Relaxed structures: R-3m LiRhO2(0001) on Fm-3m ZrO2(111)

4 cells of LiRhO2(0001) on 3 of ZrO2(111), with [1-210] along [1-21]; the film is strained by +2.5% and +2.5% in the plane and −2.3% along its normal. The learned potential PET-MAD placed the film on the substrate, for up to three pairs of terminations. DFT then relaxed up to 6 Å on each side of the interface, with the rest of the substrate held and the rest of the film rigid, and the same atoms of each slab alone.

The interface (16 Li, 74 O, 16 Rh and 21 Zr atoms), relaxed in r2SCAN+rVV10:
127
Lattice="0 6.2226 0 -5.3889 -3.1113 0 0 0 51.84" pbc="T T F"
O -5.386 -1.037 6.715
O -3.59 2.074 6.715
O -1.793 5.186 6.715
Zr -3.594 -0.008 7.509
Zr -1.798 3.103 7.509
Zr -0.002 6.214 7.509
O -5.387 1.035 8.249
O -1.794 1.035 8.249
O -3.591 4.146 8.249
O -3.592 -0.002 9.656
O -5.388 3.109 9.656
O -1.796 3.109 9.656
Zr -3.597 -2.076 10.402
Zr -1.801 1.035 10.402
Zr -0.004 4.146 10.402
O -5.388 -1.039 11.131
O -3.592 2.073 11.131
O -1.796 5.184 11.131
O -3.593 -2.074 12.601
O -1.796 1.037 12.601
O 0 4.148 12.601
Zr -1.796 -1.037 13.334
Zr -3.593 2.074 13.334
Zr 0 2.074 13.334
O -3.593 0 14.068
O 0 0 14.068
O -1.796 3.111 14.068
O -1.796 -1.037 15.534
O -3.593 2.074 15.534
O 0 2.074 15.534
Zr -3.593 0 16.268
Zr 0 0 16.268
Zr -1.796 3.111 16.268
O -3.593 -2.074 17.001
O -1.796 1.037 17.001
O 0 4.148 17.001
O -3.593 0 18.468
O 0 0 18.468
O -1.796 3.111 18.468
Zr -3.593 -2.074 19.201
Zr -1.796 1.037 19.201
Zr 0 4.148 19.201
O -1.796 -1.037 19.934
O -3.593 2.074 19.934
O 0 2.074 19.934
O -1.809 1.037 21.42
O -3.57 4.149 21.423
O -0.004 4.14 21.401
Zr -3.594 2.078 22.146
Zr -1.783 5.182 22.132
Zr 0 2.063 22.153
O -5.384 3.099 22.839
O -3.627 0.009 22.906
O -1.76 3.104 22.927
O -5.358 -1.149 24.343
O -1.767 -0.963 24.27
O -3.629 2.129 24.301
Zr -3.615 -0.013 25.03
Zr -0.024 6.156 25.015
Zr -1.777 3.093 25.072
O -0.019 4.112 25.736
O -1.904 1.071 25.857
O -3.405 4.202 25.877
Li -2.472 1.216 27.73
Li -2.759 4.347 27.733
O -1.74 2.794 28.527
O -4.384 -1.894 28.639
O -1.735 -0.354 28.558
O -4.325 1.217 28.597
Rh -3.5 -0.336 29.641
Rh -0.786 1.218 29.595
Rh -3.5 2.772 29.634
Rh -0.78 4.329 29.571
O -5.314 -0.335 30.635
O -5.313 2.77 30.637
O -2.571 1.219 30.655
O -2.558 4.327 30.658
Li -4.373 -1.897 31.906
Li -1.69 -0.351 31.875
Li -4.371 1.213 31.904
Li -1.689 2.781 31.873
O -3.482 -0.341 33.135
O -0.787 1.214 33.135
O -3.482 2.77 33.135
O -0.787 4.325 33.135
Rh -5.279 -0.341 34.176
Rh -2.585 1.214 34.176
Rh -5.279 2.77 34.176
Rh -2.585 4.326 34.176
O -4.381 -1.897 35.219
O -1.687 -0.342 35.219
O -4.381 1.214 35.219
O -1.687 2.77 35.219
Li -3.483 -0.342 36.451
Li -0.788 1.214 36.451
Li -3.483 2.77 36.451
Li -0.788 4.325 36.451
O -5.278 -0.341 37.684
O -2.584 1.214 37.684
O -5.278 2.77 37.684
O -2.584 4.325 37.684
Rh -4.381 -1.897 38.725
Rh -1.687 -0.341 38.725
Rh -4.381 1.214 38.725
Rh -1.687 2.77 38.725
O -3.483 -0.342 39.768
O -0.789 1.214 39.768
O -3.483 2.769 39.768
O -0.789 4.325 39.768
Li -5.272 -0.336 40.968
Li -2.579 1.212 40.991
Li -5.272 2.775 40.968
Li -2.579 4.323 40.991
O -4.34 -1.898 42.227
O -1.725 -0.34 42.196
O -4.34 1.213 42.227
O -1.725 2.771 42.196
Rh -0.776 1.215 43.207
Rh -0.776 4.327 43.207
Rh -3.492 -0.341 43.291
Rh -3.492 2.771 43.291
O -5.326 -0.341 44.256
O -2.521 1.213 44.339
O -5.326 2.77 44.256
O -2.521 4.325 44.339
Li -1.639 -0.341 45.086
Li -1.639 2.771 45.086

The strained slab of R-3m LiRhO2(0001) alone (16 Li, 32 O and 16 Rh atoms), relaxed in r2SCAN+rVV10:
64
Lattice="0 6.2226 0 -5.3889 -3.1113 0 0 0 30.72" pbc="T T F"
Li -2.6 1.191 6.692
Li -2.6 4.302 6.692
O -4.322 -1.921 7.532
O -1.727 -0.365 7.461
O -4.322 1.191 7.532
O -1.727 2.746 7.461
Rh -0.76 1.191 8.503
Rh -0.76 4.302 8.503
Rh -3.478 -0.365 8.562
Rh -3.478 2.746 8.562
O -5.295 -0.365 9.556
O -2.538 1.191 9.579
O -5.295 2.746 9.556
O -2.538 4.302 9.579
Li -4.359 -1.92 10.822
Li -1.671 -0.364 10.791
Li -4.359 1.192 10.822
Li -1.671 2.747 10.791
O -3.46 -0.366 12.044
O -0.765 1.189 12.044
O -3.46 2.745 12.044
O -0.765 4.301 12.044
Rh -5.257 -0.366 13.086
Rh -2.563 1.19 13.086
Rh -5.257 2.745 13.086
Rh -2.563 4.301 13.086
O -4.359 -1.922 14.128
O -1.665 -0.367 14.128
O -4.359 1.189 14.128
O -1.665 2.745 14.128
Li -3.461 -0.366 15.36
Li -0.766 1.189 15.36
Li -3.461 2.745 15.36
Li -0.766 4.301 15.36
O -5.256 -0.366 16.593
O -2.562 1.189 16.593
O -5.256 2.745 16.593
O -2.562 4.301 16.593
Rh -4.359 -1.922 17.635
Rh -1.665 -0.366 17.635
Rh -4.359 1.189 17.635
Rh -1.665 2.745 17.635
O -3.461 -0.367 18.677
O -0.767 1.189 18.677
O -3.461 2.745 18.677
O -0.767 4.3 18.677
Li -5.25 -0.361 19.877
Li -2.558 1.187 19.901
Li -5.25 2.75 19.877
Li -2.558 4.298 19.901
O -4.318 -1.923 21.136
O -1.703 -0.365 21.105
O -4.318 1.189 21.136
O -1.703 2.746 21.105
Rh -0.754 1.191 22.116
Rh -0.754 4.302 22.116
Rh -3.47 -0.365 22.201
Rh -3.47 2.746 22.201
O -5.304 -0.366 23.166
O -2.499 1.189 23.248
O -5.304 2.745 23.166
O -2.499 4.3 23.248
Li -1.617 -0.365 23.995
Li -1.617 2.746 23.995
